Relaxed structures: Im-3m W(100) on P4/mmm SrNb4O6(001)

9 cells of W(100) on 5 of SrNb4O6(001), with [010] along [120]; the film is strained by −1.8% and −1.8% in the plane and +1.4% along its normal. The learned potential PET-MAD placed the film on the substrate, for up to three pairs of terminations. DFT then relaxed up to 6 Å on each side of the interface, with the rest of the substrate held and the rest of the film rigid, and the same atoms of each slab alone.

The interface (Nb40O60Sr10W72), relaxed in r2SCAN+rVV10:
182
Lattice="4.162 8.324 0 -8.324 4.162 0 0 0 40.96" pbc="T T F"
O -2.11 2.064 6.734
O -6.272 6.226 6.734
O -2.11 6.226 6.734
O 2.052 6.226 6.734
O -2.11 10.388 6.734
Sr -8.304 4.167 7.086
Sr -4.142 4.167 7.086
Sr 0.02 4.167 7.086
Sr -4.142 8.329 7.086
Sr 0.02 8.329 7.086
O -4.165 2.083 8.675
Nb -2.079 2.08 8.676
O -0.003 2.083 8.675
O -6.236 4.158 8.675
O -2.074 4.158 8.675
Nb -6.241 6.242 8.676
O -4.165 6.245 8.675
Nb -2.079 6.242 8.676
O -0.003 6.245 8.675
Nb 2.083 6.242 8.676
O -6.236 8.32 8.675
O -2.074 8.32 8.675
O 2.088 8.32 8.675
O -4.165 10.407 8.675
Nb -2.079 10.405 8.676
O -2.091 2.074 10.626
O -6.253 6.236 10.626
O -2.091 6.236 10.626
O 2.071 6.236 10.626
O -2.091 10.398 10.626
Sr -8.318 4.166 10.851
Sr -4.156 4.167 10.851
Sr 0.007 4.167 10.851
Sr -4.156 8.328 10.851
Sr 0.007 8.329 10.851
O -4.162 2.081 12.566
O 0 2.081 12.566
O -6.243 4.162 12.566
O -2.081 4.162 12.566
O 2.081 4.162 12.566
O -4.162 6.243 12.566
O 0 6.243 12.566
O -2.081 8.324 12.566
O 2.081 8.324 12.566
O -4.162 10.405 12.566
Nb -2.081 2.081 12.744
Nb -6.243 6.243 12.744
Nb -2.081 6.243 12.744
Nb 2.081 6.243 12.744
Nb -2.081 10.405 12.744
Nb -4.162 2.081 14.69
Nb 0 2.081 14.69
Nb -6.243 4.162 14.69
Nb -2.081 4.162 14.69
Nb 2.081 4.162 14.69
Nb -4.162 6.243 14.69
Nb 0 6.243 14.69
Nb -2.081 8.324 14.69
Nb 2.081 8.324 14.69
Nb -4.162 10.405 14.69
O 0 0 14.781
O -4.162 4.162 14.781
O 0 4.162 14.781
O -4.162 8.324 14.781
O 0 8.324 14.781
O -4.162 2.081 16.754
Nb -2.062 2.073 16.847
O 0.007 2.071 16.831
O -6.234 4.171 16.809
O -2.071 4.16 16.821
O 2.081 4.162 16.827
O 0.003 6.229 16.819
O -4.166 6.258 16.819
O -2.091 8.326 16.821
O 2.071 8.315 16.809
O -4.169 10.416 16.831
Nb -2.101 10.413 16.848
Nb -2.081 6.243 16.864
Nb 2.087 6.229 16.878
Nb -6.249 6.257 16.878
O -4.146 4.176 18.839
O -0.017 8.311 18.839
O 0 0 18.897
Nb -4.162 2.081 18.868
O 0.005 4.139 18.942
Nb -6.218 4.167 18.923
Nb -0.024 6.226 18.94
Nb -4.139 6.26 18.94
O -4.167 8.348 18.942
Nb 2.055 8.321 18.923
Nb 0.04 2.055 18.987
Nb -2.076 4.133 18.976
Nb 2.081 4.162 18.979
Nb -2.087 8.354 18.976
Nb -4.202 10.431 18.988
O -4.162 2.082 20.812
Nb -2.082 6.243 20.922
O 0.089 1.83 21.05
Nb -2.075 1.972 20.972
O -2.132 4.089 21.05
O -5.886 4.195 21.025
O 1.723 8.292 21.025
Nb -2.086 10.515 20.97
O -4.252 10.658 21.05
O 2.08 4.163 21.053
O -0.081 6.102 21.06
O -4.082 6.385 21.06
O -2.031 8.398 21.05
Nb 1.938 6.226 21.325
Nb -6.101 6.261 21.325
W 0.381 1.474 23.134
W -5.176 4.014 23.072
W 1.01 8.475 23.072
W -4.546 11.015 23.134
W -2.256 3.199 23.18
W 2.08 4.163 23.176
W -0.536 5.748 23.151
W -3.628 6.742 23.151
W -1.909 9.29 23.179
W -4.164 2.083 24.709
W -0.043 3.522 24.689
W -5.632 6.204 24.678
W 1.467 6.285 24.678
W -4.122 8.968 24.689
W -1.401 0.701 24.775
W -6.927 3.464 24.775
W -2.845 4.936 24.822
W -1.321 7.553 24.823
W 2.079 4.164 26.346
W 0.678 1.404 26.367
W -2.093 2.807 26.369
W -4.894 4.157 26.375
W -0.668 5.558 26.391
W -3.497 6.931 26.391
W 0.729 8.332 26.375
W -2.072 9.683 26.369
W -4.843 11.085 26.367
W -0.003 3.48 27.947
W -4.162 9.01 27.947
W -1.378 0.703 27.96
W -4.164 2.083 27.953
W -2.784 4.863 27.97
W -5.569 6.24 27.953
W 1.403 6.25 27.953
W -1.382 7.626 27.971
W -2.787 11.787 27.96
W 0.692 1.389 29.568
W -2.083 2.776 29.568
W -4.857 4.164 29.568
W 2.08 4.164 29.568
W -0.695 5.551 29.568
W -3.47 6.938 29.568
W 3.467 6.939 29.568
W 0.692 8.326 29.568
W -2.082 9.713 29.568
W -1.388 0.696 31.14
W -4.163 2.083 31.14
W -6.938 3.471 31.14
W -0.001 3.471 31.14
W -2.776 4.858 31.14
W -5.551 6.246 31.14
W 1.386 6.246 31.14
W -1.388 7.633 31.14
W -4.163 9.02 31.14
W 0.695 1.391 32.797
W -2.08 2.779 32.797
W -4.855 4.166 32.797
W 2.082 4.166 32.797
W -0.693 5.553 32.797
W -3.467 6.941 32.797
W 3.469 6.941 32.797
W 0.695 8.328 32.797
W -2.08 9.715 32.797
W -1.38 0.698 34.241
W -4.155 2.085 34.241
W -6.93 3.473 34.241
W 0.007 3.473 34.241
W -2.768 4.86 34.241
W -5.542 6.247 34.241
W 1.394 6.247 34.241
W -1.38 7.635 34.241
W -4.155 9.022 34.241

The strained slab of Im-3m W(100) alone (W72), relaxed in r2SCAN+rVV10:
72
Lattice="4.162 8.324 0 -8.324 4.162 0 0 0 25.6" pbc="T T F"
W -2.167 3.026 7.289
W -4.78 3.926 7.288
W 1.994 4.412 7.288
W -0.615 5.314 7.288
W -2.164 9.963 7.288
W -4.78 10.862 7.289
W 0.695 1.397 7.377
W -3.471 6.944 7.378
W 0.69 8.332 7.377
W -1.39 0.702 8.774
W 0.007 3.443 8.834
W -6.952 3.51 8.834
W -2.789 4.897 8.834
W -5.552 6.251 8.776
W 1.373 6.284 8.834
W -1.391 7.638 8.775
W -4.154 8.992 8.834
W 0.008 10.38 8.834
W -2.084 2.781 10.435
W -4.859 4.171 10.435
W 2.078 4.169 10.435
W -0.697 5.558 10.435
W 3.465 6.946 10.435
W -2.084 9.718 10.435
W 0.69 1.395 10.478
W -3.472 6.945 10.479
W 0.69 8.332 10.478
W -1.391 0.702 12.025
W -4.166 2.089 12.037
W -6.94 3.476 12.037
W -0.004 3.477 12.037
W -2.778 4.863 12.037
W -5.553 6.251 12.025
W 1.384 6.251 12.037
W -1.391 7.638 12.025
W -4.166 9.026 12.037
W 0.69 1.395 13.645
W -2.084 2.783 13.645
W -4.859 4.17 13.645
W 2.078 4.17 13.645
W -0.697 5.557 13.645
W -3.472 6.945 13.645
W 3.465 6.945 13.645
W 0.69 8.332 13.645
W -2.084 9.719 13.645
W -1.39 0.702 15.218
W -4.165 2.09 15.218
W -6.94 3.477 15.218
W -0.003 3.477 15.218
W -2.778 4.864 15.218
W -5.552 6.252 15.218
W 1.384 6.252 15.218
W -1.39 7.639 15.218
W -4.165 9.027 15.218
W 0.693 1.397 16.875
W -2.082 2.785 16.875
W -4.857 4.172 16.875
W 2.08 4.172 16.875
W -0.695 5.559 16.875
W -3.469 6.947 16.875
W 3.467 6.947 16.875
W 0.693 8.334 16.875
W -2.082 9.722 16.875
W -1.382 0.704 18.319
W -4.157 2.092 18.319
W -6.931 3.479 18.319
W 0.005 3.479 18.319
W -2.769 4.866 18.319
W -5.544 6.254 18.319
W 1.393 6.254 18.319
W -1.382 7.641 18.319
W -4.157 9.028 18.319

The interface (Nb40O60Sr10W72), relaxed in r2SCAN+rVV10:
182
Lattice="4.162 8.324 0 -8.324 4.162 0 0 0 40.96" pbc="T T F"
O -4.163 2.082 6.676
O -0.001 2.082 6.676
O -6.248 4.165 6.674
O -2.086 4.165 6.674
O 2.076 4.165 6.674
O -4.163 6.244 6.676
O -0.001 6.244 6.676
O -2.086 8.327 6.674
O 2.076 8.327 6.674
O -4.163 10.406 6.676
Nb -2.077 2.088 6.803
Nb -6.239 6.25 6.803
Nb -2.077 6.25 6.803
Nb 2.085 6.25 6.803
Nb -2.077 10.412 6.803
Nb -4.163 2.081 8.711
Nb -0.001 2.081 8.711
Nb -6.241 4.154 8.712
Nb -2.079 4.154 8.712
Nb -4.163 6.243 8.711
Nb -0.001 6.243 8.711
Nb -6.241 8.316 8.712
Nb -2.079 8.316 8.712
Nb 2.083 8.316 8.712
Nb -4.163 10.405 8.711
O 0.001 0.001 8.883
O -4.161 4.163 8.883
O 0.001 4.163 8.883
O -4.161 8.325 8.883
O 0.001 8.325 8.883
O -4.162 2.081 10.909
Nb -2.081 2.081 10.909
O 0 2.081 10.909
O -6.243 4.162 10.909
O -2.081 4.162 10.909
O 2.081 4.162 10.909
Nb -6.243 6.243 10.909
O -4.162 6.243 10.909
Nb -2.081 6.243 10.909
O 0 6.243 10.909
Nb 2.081 6.243 10.909
O -2.081 8.324 10.909
O 2.081 8.324 10.909
O -4.162 10.405 10.909
Nb -2.081 10.405 10.909
O 0 0 12.945
O -4.162 4.162 12.945
O 0 4.162 12.945
O -4.162 8.324 12.945
O 0 8.324 12.945
Nb -4.162 2.081 13.037
Nb 0 2.081 13.037
Nb -6.243 4.162 13.037
Nb -2.081 4.162 13.037
Nb 2.081 4.162 13.037
Nb -4.162 6.243 13.037
Nb 0 6.243 13.037
Nb -2.081 8.324 13.037
Nb 2.081 8.324 13.037
Nb -4.162 10.405 13.037
Nb -2.081 2.081 14.983
Nb -6.243 6.243 14.983
Nb -2.081 6.243 14.983
Nb 2.081 6.243 14.983
Nb -2.081 10.405 14.983
O -4.162 2.081 15.161
O 0 2.081 15.161
O -6.243 4.162 15.161
O -2.081 4.162 15.161
O 2.081 4.162 15.161
O -4.162 6.243 15.161
O 0 6.243 15.161
O -2.081 8.324 15.161
O 2.081 8.324 15.161
O -4.162 10.405 15.161
Sr -0.009 0.005 16.851
Sr -4.166 4.166 16.902
Sr 0.001 4.165 16.878
Sr -4.144 8.323 16.868
Sr 0.004 8.339 16.858
O -2.063 1.916 17.062
O -6.243 6.254 17.085
O -2.084 6.348 17.139
O 2.096 6.353 17.068
O -2.114 10.337 17.109
O -2.061 4.117 18.749
O 2.077 4.202 18.831
O -0.013 10.386 18.879
Nb -2.067 2.091 18.97
O -0.019 2.089 19.025
O -6.208 4.213 18.967
Nb -6.228 6.266 19.011
Nb 2.102 6.275 18.978
O -4.131 10.413 19.005
Nb -2.071 10.404 19.049
O -4.16 6.242 19.098
Nb -2.074 6.224 19.087
O 0.029 6.3 19.057
O 2.126 8.318 19.1
O -2.109 8.306 19.28
Sr -8.21 4.135 20.557
Sr -4.063 4.078 20.63
Sr 0.087 4.217 20.569
Sr -4.382 8.345 20.637
Sr 0.064 8.491 20.626
O -2.391 2.151 20.943
O -1.98 5.569 20.965
O 2.25 6.062 20.972
O -6.393 6.612 20.988
O -1.937 10.762 21.035
W -2.583 1.925 23.033
W 2.393 6.22 22.993
W 1.389 2.896 23.12
W -5.924 2.99 23.121
W -1.744 4.917 23.065
W -4.361 6.132 23.269
W -2.752 8.654 23.293
W -0.374 0.359 23.379
W -0.153 7.197 23.369
W -3.651 3.88 24.612
W -0.828 2.565 24.717
W -6.413 5.219 24.72
W 0.529 5.209 24.693
W -5.046 8.092 24.691
W -0.83 9.47 24.718
W -3.667 10.8 24.714
W -2.273 6.669 24.812
W 1.851 8.08 24.82
W -2.944 1.846 26.338
W -5.723 3.178 26.349
W 1.226 3.185 26.348
W -1.575 4.58 26.337
W -4.349 5.961 26.343
W -0.181 0.422 26.368
W 2.577 5.965 26.356
W -0.184 7.349 26.386
W -2.959 8.757 26.371
W -0.87 2.51 27.933
W -3.649 3.896 27.932
W -6.425 5.271 27.932
W 0.511 5.271 27.936
W -2.267 6.664 27.948
W -5.039 8.048 27.934
W -0.87 9.448 27.939
W -3.652 10.825 27.941
W 1.901 8.063 27.955
W -0.18 0.423 29.55
W -2.954 1.81 29.55
W -5.729 3.198 29.55
W 1.208 3.198 29.55
W -1.567 4.585 29.55
W -4.342 5.972 29.55
W 2.595 5.972 29.55
W -0.18 7.36 29.55
W -2.954 8.747 29.55
W -0.873 2.505 31.123
W -3.648 3.892 31.123
W -6.422 5.279 31.123
W 0.514 5.279 31.123
W -2.26 6.667 31.123
W -5.035 8.054 31.123
W 1.902 8.054 31.123
W -0.873 9.441 31.123
W -3.648 10.829 31.123
W -0.177 0.425 32.78
W -2.952 1.812 32.78
W -5.727 3.2 32.78
W 1.21 3.2 32.78
W -1.565 4.587 32.78
W -4.339 5.975 32.78
W 2.597 5.975 32.78
W -0.177 7.362 32.78
W -2.952 8.749 32.78
W -0.865 2.507 34.224
W -3.639 3.894 34.224
W -6.414 5.281 34.224
W 0.523 5.281 34.224
W -2.252 6.669 34.224
W -5.027 8.056 34.224
W 1.91 8.056 34.224
W -0.865 9.443 34.224
W -3.639 10.831 34.224
